Relaxed structures: LaAuGa2Al4

The amount of Hg in LaAuGa2Al4 was varied, by putting it in place of one Au atom in cells of 64 and 32 atoms. In each cell the atoms and the lattice relaxed.

Hg substituting for Au in LaAuGa2Al4 (P4/mmm), 12.5% Hg, relaxed in r2SCAN:
{"group": "I4/mmm", "cell": {"a": 12.459, "c": 16.147}, "sites": [["Al", "16m", 0.1236, 0.1236, 0.0884], ["Al", "16m", 0.1299, 0.1299, 0.4117], ["Al", "32o", 0.1234, 0.3738, 0.0875], ["Au", "2a", 0, 0, 0], ["Au", "4c", 0, 0.5, 0], ["Au", "8h", 0.2471, 0.2471, 0], ["Ga", "16n", 0, 0.2489, 0.1757], ["Ga", "16n", 0, 0.2514, 0.3267], ["Hg", "2b", 0, 0, 0.5], ["La", "4d", 0, 0.5, 0.25], ["La", "4e", 0, 0, 0.2544], ["La", "8f", 0.25, 0.25, 0.25]]}

Hg substituting for Au in LaAuGa2Al4 (P4/mmm), 12.5% Hg, relaxed in PBEsol:
{"group": "I4/mmm", "cell": {"a": 12.422, "c": 16.014}, "sites": [["Al", "16m", 0.1239, 0.1239, 0.0888], ["Al", "16m", 0.1295, 0.1295, 0.4108], ["Al", "32o", 0.1237, 0.3741, 0.0881], ["Au", "2a", 0, 0, 0], ["Au", "4c", 0, 0.5, 0], ["Au", "8h", 0.2475, 0.2475, 0], ["Ga", "16n", 0, 0.2491, 0.1757], ["Ga", "16n", 0, 0.2512, 0.3262], ["Hg", "2b", 0, 0, 0.5], ["La", "4d", 0, 0.5, 0.25], ["La", "4e", 0, 0, 0.2528], ["La", "8f", 0.25, 0.25, 0.25]]}

Hg substituting for Au in LaAuGa2Al4 (P4/mmm), 12.5% Hg, relaxed in r2SCAN+SOC:
{"group": "I4/mmm", "cell": {"a": 12.418, "c": 16.182}, "sites": [["Al", "16m", 0.1238, 0.1238, 0.088], ["Al", "16m", 0.1296, 0.1296, 0.4117], ["Al", "32o", 0.1236, 0.374, 0.0873], ["Au", "2a", 0, 0, 0], ["Au", "4c", 0, 0.5, 0], ["Au", "8h", 0.2475, 0.2475, 0], ["Ga", "16n", 0, 0.249, 0.1755], ["Ga", "16n", 0, 0.2513, 0.3263], ["Hg", "2b", 0, 0, 0.5], ["La", "4d", 0, 0.5, 0.25], ["La", "4e", 0, 0, 0.2539], ["La", "8f", 0.25, 0.25, 0.25]]}

Hg substituting for Au in LaAuGa2Al4 (P4/mmm), 12.5% Hg, relaxed in HSE06:
{"group": "I4/mmm", "cell": {"a": 12.514, "c": 16.1}, "sites": [["Al", "16m", 0.1236, 0.1236, 0.0881], ["Al", "16m", 0.13, 0.13, 0.412], ["Al", "32o", 0.1234, 0.3738, 0.0872], ["Au", "2a", 0, 0, 0], ["Au", "4c", 0, 0.5, 0], ["Au", "8h", 0.2469, 0.2469, 0], ["Ga", "16n", 0, 0.2489, 0.1754], ["Ga", "16n", 0, 0.2514, 0.3271], ["Hg", "2b", 0, 0, 0.5], ["La", "4d", 0, 0.5, 0.25], ["La", "4e", 0, 0, 0.254], ["La", "8f", 0.25, 0.25, 0.25]]}

Hg substituting for Au in LaAuGa2Al4 (P4/mmm), 25% Hg, relaxed in r2SCAN:
{"group": "I4/mmm", "cell": {"a": 8.817, "c": 16.169}, "sites": [["Al", "16n", 0, 0.2491, 0.4126], ["Al", "16n", 0, 0.2567, 0.0893], ["Au", "2b", 0, 0, 0.5], ["Au", "4c", 0, 0.5, 0], ["Ga", "16m", 0.2495, 0.2495, 0.3257], ["Hg", "2a", 0, 0, 0], ["La", "4d", 0, 0.5, 0.25], ["La", "4e", 0, 0, 0.2502]]}

Hg substituting for Au in LaAuGa2Al4 (P4/mmm), 25% Hg, relaxed in PBEsol:
{"group": "I4/mmm", "cell": {"a": 8.789, "c": 16.034}, "sites": [["Al", "16n", 0, 0.2491, 0.4121], ["Al", "16n", 0, 0.2565, 0.0899], ["Au", "2b", 0, 0, 0.5], ["Au", "4c", 0, 0.5, 0], ["Ga", "16m", 0.2494, 0.2494, 0.3255], ["Hg", "2a", 0, 0, 0], ["La", "4d", 0, 0.5, 0.25], ["La", "4e", 0, 0, 0.2502]]}

Hg substituting for Au in LaAuGa2Al4 (P4/mmm), 25% Hg, relaxed in r2SCAN+SOC:
{"group": "I4/mmm", "cell": {"a": 8.8, "c": 16.175}, "sites": [["Al", "16n", 0, 0.2491, 0.4128], ["Al", "16n", 0, 0.2566, 0.0891], ["Au", "2b", 0, 0, 0.5], ["Au", "4c", 0, 0.5, 0], ["Ga", "16m", 0.2495, 0.2495, 0.3257], ["Hg", "2a", 0, 0, 0], ["La", "4d", 0, 0.5, 0.25], ["La", "4e", 0, 0, 0.2502]]}

Hg substituting for Au in LaAuGa2Al4 (P4/mmm), 25% Hg, relaxed in HSE06:
{"group": "I4/mmm", "cell": {"a": 8.849, "c": 16.138}, "sites": [["Al", "16n", 0, 0.2491, 0.4129], ["Al", "16n", 0, 0.2568, 0.0889], ["Au", "2b", 0, 0, 0.5], ["Au", "4c", 0, 0.5, 0], ["Ga", "16m", 0.2495, 0.2495, 0.326], ["Hg", "2a", 0, 0, 0], ["La", "4d", 0, 0.5, 0.25], ["La", "4e", 0, 0, 0.2502]]}

Hg substituting for Au in LaAuGa2Al4 (P4/mmm), 25% Hg, relaxed in HSEsol:
{"group": "I4/mmm", "cell": {"a": 8.77, "c": 16.046}, "sites": [["Al", "16n", 0, 0.2491, 0.4126], ["Al", "16n", 0, 0.2565, 0.0893], ["Au", "2b", 0, 0, 0.5], ["Au", "4c", 0, 0.5, 0], ["Ga", "16m", 0.2495, 0.2495, 0.3256], ["Hg", "2a", 0, 0, 0], ["La", "4d", 0, 0.5, 0.25], ["La", "4e", 0, 0, 0.2504]]}
